Relaxed surfaces of CsSnCl3 (Pnma)

Miller indices refer to the conventional cell with roughly a = 7.9 Å, b = 11.1 Å, c = 7.8 Å. A slab's termination, or an adsorbate's site, needn't be the most stable one. Unless it was free, the lattice is the bulk crystal's, which may come from another functional.

A (010) slab (12 Cl, 4 Cs and 4 Sn atoms), relaxed in r2SCAN+rVV10 with the first 6 atoms held:
20
Lattice="7.7347 0 0 0 7.7853 0 0 0 27.4509" pbc="T T F"
Cl 6.09 2.234 13.455
Cl 5.512 6.127 13.455
Sn 0 0 13.725
Sn 3.867 3.893 13.725
Cl 2.223 1.659 13.996
Cl 1.645 5.551 13.996
Sn 7.398 0.074 8.087
Cl 5.709 6.173 8.738
Cl 6.036 2.017 8.794
Cl 0.708 7.701 10.391
Cs 4.038 0.333 11.098
Cs 7.614 4.222 11.056
Cl 3.546 3.894 11.235
Cl 7.413 7.783 16.216
Cs 0.171 3.56 16.352
Cs 3.747 7.455 16.394
Cl 4.575 3.977 17.06
Cl 2.169 1.875 18.656
Cl 1.841 5.505 18.713
Sn 3.53 3.818 19.364

A (010) slab (12 Cl, 4 Cs and 4 Sn atoms), relaxed in r2SCAN+rVV10 with the first 10 atoms held:
20
Lattice="7.7347 0 0 0 7.7853 0 0 0 24.9539" pbc="T T F"
Cs 3.925 0.272 11.228
Cl 3.503 3.884 11.228
Cs 7.677 4.165 11.228
Cl 0.364 7.777 11.228
Cl 6.09 2.234 13.725
Cl 5.512 6.127 13.725
Sn 0 0 13.996
Sn 3.867 3.893 13.996
Cl 2.223 1.659 14.267
Cl 1.645 5.551 14.267
Sn 0.012 0.269 8.628
Sn 3.855 4.162 8.628
Cl 1.829 2.06 8.793
Cl 2.038 5.952 8.793
Cl 5.944 2.061 9.191
Cl 5.658 5.954 9.191
Cs 7.66 3.638 16.432
Cs 3.942 7.531 16.432
Cl 7.453 0.045 16.71
Cl 4.149 3.937 16.71

A (100) slab (24 Cl, 8 Cs and 8 Sn atoms), relaxed in r2SCAN+rVV10 with the first 16 atoms held:
40
Lattice="7.7347 0 0 0 11.0709 0 0 0 31.3751" pbc="T T F"
Cs 0.057 8.303 13.469
Sn 3.867 0 13.741
Cl 3.503 2.768 13.733
Sn 3.867 5.535 13.741
Cl 4.232 8.303 13.75
Cs 7.677 2.768 14.013
Cl 1.645 5.806 15.4
Cl 1.645 10.8 15.4
Cl 5.512 0.271 15.975
Cl 5.512 5.265 15.975
Cs 3.81 8.303 17.362
Sn 0 0 17.634
Cl 0.364 2.768 17.625
Sn 0 5.535 17.634
Cl 7.371 8.303 17.642
Cs 3.925 2.768 17.906
Cl 5.145 0.082 8.569
Cl 5.145 5.453 8.569
Sn 7.414 0.031 9.665
Sn 7.414 5.505 9.665
Cl 7.355 8.303 9.989
Cl 7.537 2.768 10.132
Cs 3.848 8.303 10.126
Cs 3.731 2.768 10.248
Cl 2.139 5.69 11.702
Cl 2.139 10.916 11.702
Cl 6.209 0.073 11.946
Cl 6.209 5.463 11.946
Cl 2.342 5.608 19.429
Cl 2.342 10.998 19.429
Cl 6.007 0.155 19.673
Cl 6.007 5.381 19.673
Cs 7.598 8.303 21.128
Cs 7.716 2.768 21.249
Cl 3.67 8.303 21.243
Cl 3.488 2.768 21.386
Sn 3.546 5.566 21.71
Sn 3.546 11.04 21.71
Cl 1.277 5.618 22.806
Cl 1.277 10.989 22.806

A (001) slab (24 Cl, 8 Cs and 8 Sn atoms), relaxed in r2SCAN+rVV10 with the first 16 atoms held:
40
Lattice="7.7853 0 0 0 11.0709 0 0 0 31.2715" pbc="T T F"
Cl 0.009 2.768 13.338
Cs 4.165 8.303 13.645
Sn 0 0 13.702
Sn 0 5.535 13.702
Cs 3.621 2.768 13.759
Cl 7.777 8.303 14.066
Cl 5.551 0.271 15.347
Cl 5.551 5.265 15.347
Cl 1.659 0.271 15.925
Cl 1.659 5.265 15.925
Cl 3.884 8.303 17.205
Cs 7.513 2.768 17.512
Sn 3.893 0 17.569
Sn 3.893 5.535 17.569
Cs 0.272 8.303 17.627
Cl 3.901 2.768 17.934
Cl 1.277 0.015 8.569
Cl 1.277 5.521 8.569
Sn 3.547 0.007 9.667
Sn 3.547 5.528 9.667
Cl 3.661 8.303 9.879
Cs 7.445 2.768 9.964
Cl 3.427 2.768 10.22
Cs 0.103 8.303 10.27
Cl 6.036 5.686 11.673
Cl 6.036 10.92 11.673
Cl 2.373 5.722 11.947
Cl 2.373 10.885 11.947
Cl 6.266 5.722 19.324
Cl 6.266 10.885 19.324
Cl 2.144 5.686 19.598
Cl 2.144 10.92 19.598
Cs 3.996 8.303 21.001
Cl 7.319 2.768 21.052
Cs 3.552 2.768 21.308
Cl 7.553 8.303 21.392
Sn 7.44 0.007 21.605
Sn 7.44 5.528 21.605
Cl 5.169 0.015 22.703
Cl 5.169 5.521 22.703

A (121) slab (36 Cl, 12 Cs and 12 Sn atoms), relaxed in r2SCAN+rVV10 with the first 20 atoms held:
60
Lattice="10.9743 0 0 -0.0715 15.5883 0 0 0 27.7124" pbc="T T F"
Cl 5.133 2.259 12.1
Cl 10.759 5.779 12.096
Cl 5.913 10.056 12.097
Cl 10.712 13.582 12.087
Cl 2.779 8.026 13.376
Cs 8.051 4.14 13.749
Cs 2.645 4.198 13.691
Cl 8.302 0.616 13.757
Sn 0.071 0.137 13.856
Sn 5.559 0.137 13.856
Sn 0.036 7.931 13.856
Sn 5.523 7.931 13.856
Cs 2.995 11.722 13.963
Cs 8.401 11.664 14.021
Cl 2.744 15.246 13.955
Cl 8.267 7.836 14.336
Cl 0.334 2.28 15.625
Cl 5.133 5.806 15.616
Cl 0.286 10.083 15.617
Cl 5.913 13.603 15.613
Cl 10.803 6.553 8.592
Cl 0.048 14.321 8.624
Cl 5.543 1.31 8.72
Cl 5.424 9.28 8.675
Sn 5.564 3.588 9.86
Sn 0.092 4.347 9.861
Sn 5.468 11.519 9.911
Cl 8.371 11.959 9.932
Sn 10.911 12.103 9.88
Cs 2.528 8.105 10.019
Cl 2.59 4.635 10.177
Cs 8.369 0.027 10.284
Cl 8.067 3.523 10.33
Cs 8.173 7.921 10.346
Cs 2.819 15.41 10.414
Cl 2.934 11.593 10.532
Cl 0.429 1.95 11.795
Cl 10.706 9.789 11.849
Cl 5.681 6.013 11.86
Cl 5.667 13.795 11.899
Cl 5.379 2.067 15.814
Cl 0.34 6.074 15.863
Cl 5.365 9.849 15.852
Cl 10.617 13.912 15.917
Cl 8.112 4.269 17.181
Cs 8.227 0.452 17.298
Cs 2.749 0.247 17.428
Cs 2.873 7.941 17.366
Cl 2.978 12.339 17.382
Cl 8.456 11.227 17.536
Cs 8.518 7.757 17.693
Sn 0.135 3.759 17.833
Cl 2.675 3.903 17.78
Sn 5.578 4.343 17.802
Sn -0.021 11.515 17.851
Sn 5.481 12.274 17.852
Cl 5.622 6.583 19.037
Cl 5.503 14.552 18.992
Cl 0.023 1.541 19.088
Cl 0.242 9.309 19.12

A (110) slab (24 Cl, 8 Cs and 8 Sn atoms), relaxed in r2SCAN+rVV10 with the first 12 atoms held:
40
Lattice="7.7347 0 0 0 13.5342 0 0 0 29.5616" pbc="T T F"
Sn 3.867 6.717 13.189
Sn 0 13.485 13.189
Cl 2.223 1.126 14.39
Cs 0.057 4.297 14.558
Cl 1.645 7.45 14.701
Cl 4.232 4.458 14.788
Cl 0.364 11.216 14.774
Cl 5.512 8.224 14.86
Cs 3.925 11.377 15.003
Cl 6.09 1.014 15.172
Sn 3.867 2.19 16.373
Sn 0 8.957 16.373
Cl 4.452 -0.001 8.699
Cl 1.852 2.955 8.664
Cs 0.201 13.465 8.661
Cl 6.466 10.382 8.98
Sn 0.135 4.397 9.846
Sn 4.217 11.215 9.814
Cl 7.317 2.359 11.338
Cs 3.796 2.087 11.46
Cl 1.889 5.136 11.489
Cl 1.743 12.425 11.504
Cl 6.093 5.88 11.871
Cl 3.683 9.019 11.874
Cl 5.459 12.229 11.867
Cs 7.69 9.052 11.96
Cs 3.822 6.622 17.602
Cl 1.592 3.446 17.695
Cl 7.55 6.655 17.687
Cl 2.226 9.794 17.69
Cs 7.664 0.053 18.101
Cl 5.61 3.249 18.058
Cl 5.757 10.538 18.073
Cl 3.449 13.315 18.224
Sn 0.35 4.459 19.748
Sn 4.003 11.277 19.716
Cl 2.598 5.292 20.581
Cl 0.585 2.141 20.862
Cs 4.068 2.209 20.901
Cl 5.719 12.719 20.897

A (111) slab (36 Cl, 12 Cs and 12 Sn atoms), relaxed in r2SCAN+rVV10 with the first 20 atoms held:
60
Lattice="10.9743 0 0 5.4514 12.3561 0 0 0 30.3711" pbc="T T F"
Cl 5.786 10.075 13.106
Cs 2.95 3.681 13.541
Cs 8.518 3.717 13.468
Cl 10.759 9.845 13.569
Cl 8.302 0.025 14.076
Cl 11.436 6.023 14.439
Sn 0.071 0.086 14.561
Sn 5.559 0.086 14.561
Cl 5.133 6.506 14.684
Cl 2.816 0.148 15.047
Cl 5.809 2.684 15.554
Cs 13.619 8.847 15.582
Cs 8.051 8.811 15.655
Cl 10.783 2.454 16.017
Cl 8.302 5.47 16.775
Cl 5.133 10.981 16.901
Sn 5.559 5.046 17.02
Sn 11.046 5.046 17.02
Cl 11.436 11.468 17.138
Cl 2.816 4.622 17.265
Cl 5.717 11.964 8.819
Cl 11.269 11.894 8.933
Cs 2.842 5.95 8.966
Cl 2.686 2.409 9.053
Cs 8.291 5.528 9.217
Cl 10.79 8.01 9.329
Sn 11.155 2.035 9.412
Cl 5.833 7.995 9.377
Sn 5.663 1.955 9.537
Cl 8.12 2.079 10.441
Cs 8.402 10.727 10.75
Cs 14.049 10.991 10.876
Cl 11.219 4.851 11.028
Cl 5.399 4.794 11.158
Cl 4.863 1.249 11.83
Cl 11.517 1.404 11.847
Sn 5.533 7.348 11.947
Sn 11.001 7.356 11.9
Cl 13.623 7.675 11.868
Cl 8.135 7.015 12.326
Cl 11.085 7.755 17.928
Cl 5.332 7.617 18.126
Cs 3.105 1.07 18.411
Cs 8.475 1.068 18.46
Cl 8.138 9.645 19.076
Cl 13.658 9.691 19.515
Sn 5.588 9.713 19.727
Sn 11.087 9.71 19.728
Cl 5.728 3.944 19.764
Cl 11.027 4.103 19.832
Cs 8.334 6.316 20.274
Cs 2.906 6.292 20.407
Cl 0.299 0.594 20.568
Cl 5.744 0.514 20.786
Cl 2.896 2.896 21.481
Cl 11.081 7.931 21.552
Cl 5.714 8.026 21.638
Cl 8.388 2.796 21.669
Sn 11.338 2.664 21.935
Sn 5.841 2.667 21.996

A (120) slab (36 Cl, 12 Cs and 12 Sn atoms), relaxed in r2SCAN+rVV10 with the first 22 atoms held:
60
Lattice="7.7347 0 0 0 19.1051 0 0 0 29.8062" pbc="T T F"
Cl 5.512 11.495 12.594
Cl 1.645 10.712 12.701
Cl 5.512 1.629 13.035
Cs 0.057 7.692 13.618
Sn 0 3.137 13.775
Cl 4.232 7.921 13.78
Sn 0 12.69 13.775
Cl 3.503 17.459 13.77
Cs 7.677 17.688 13.933
Cl 2.223 4.646 14.516
Cl 6.09 14.667 14.849
Cl 2.223 13.885 14.957
Cl 6.09 4.801 15.29
Cs 3.81 10.864 15.873
Cl 0.364 1.526 16.026
Sn 3.867 6.31 16.031
Cl 7.371 11.093 16.036
Sn 3.867 15.862 16.031
Cs 3.925 1.755 16.189
Cl 1.645 7.818 16.771
Cl 5.512 17.84 17.105
Cl 1.645 17.057 17.213
Cl 1.738 4.324 8.546
Cl 5.827 14.08 8.728
Sn 0.12 6.159 9.096
Sn 7.695 15.717 9.106
Cl 4.154 1.75 9.43
Cl 3.601 11.353 9.45
Cs 7.687 1.475 9.555
Cs 7.732 11.279 9.643
Cl 1.992 17.752 10.04
Cl 1.888 7.451 10.333
Cl 6.141 8.404 10.424
Cl 6.19 17.273 10.419
Cl 7.256 4.85 11.239
Sn 3.835 0.017 11.291
Sn 3.941 9.645 11.301
Cl 0.534 14.474 11.28
Cs 3.763 4.62 11.427
Cs 4.018 14.562 11.642
Cl 1.852 1.476 12.408
Cl 5.719 7.971 17.398
Cs 0.15 13.99 18.164
Cs 7.631 4.827 18.379
Sn 7.703 9.43 18.515
Cl 4.401 14.078 18.526
Sn 0.073 18.907 18.505
Cl 3.389 4.597 18.567
Cl 2.274 1.043 19.382
Cl 2.323 11.28 19.388
Cl 5.755 1.997 19.473
Cl 5.86 10.8 19.767
Cs 3.864 17.273 20.163
Cs 3.819 7.972 20.252
Cl 0.287 7.697 20.376
Cl 7.469 17.199 20.356
Sn 3.987 3.288 20.71
Sn 3.827 12.836 20.701
Cl 1.96 14.472 21.079
Cl 5.605 5.123 21.26
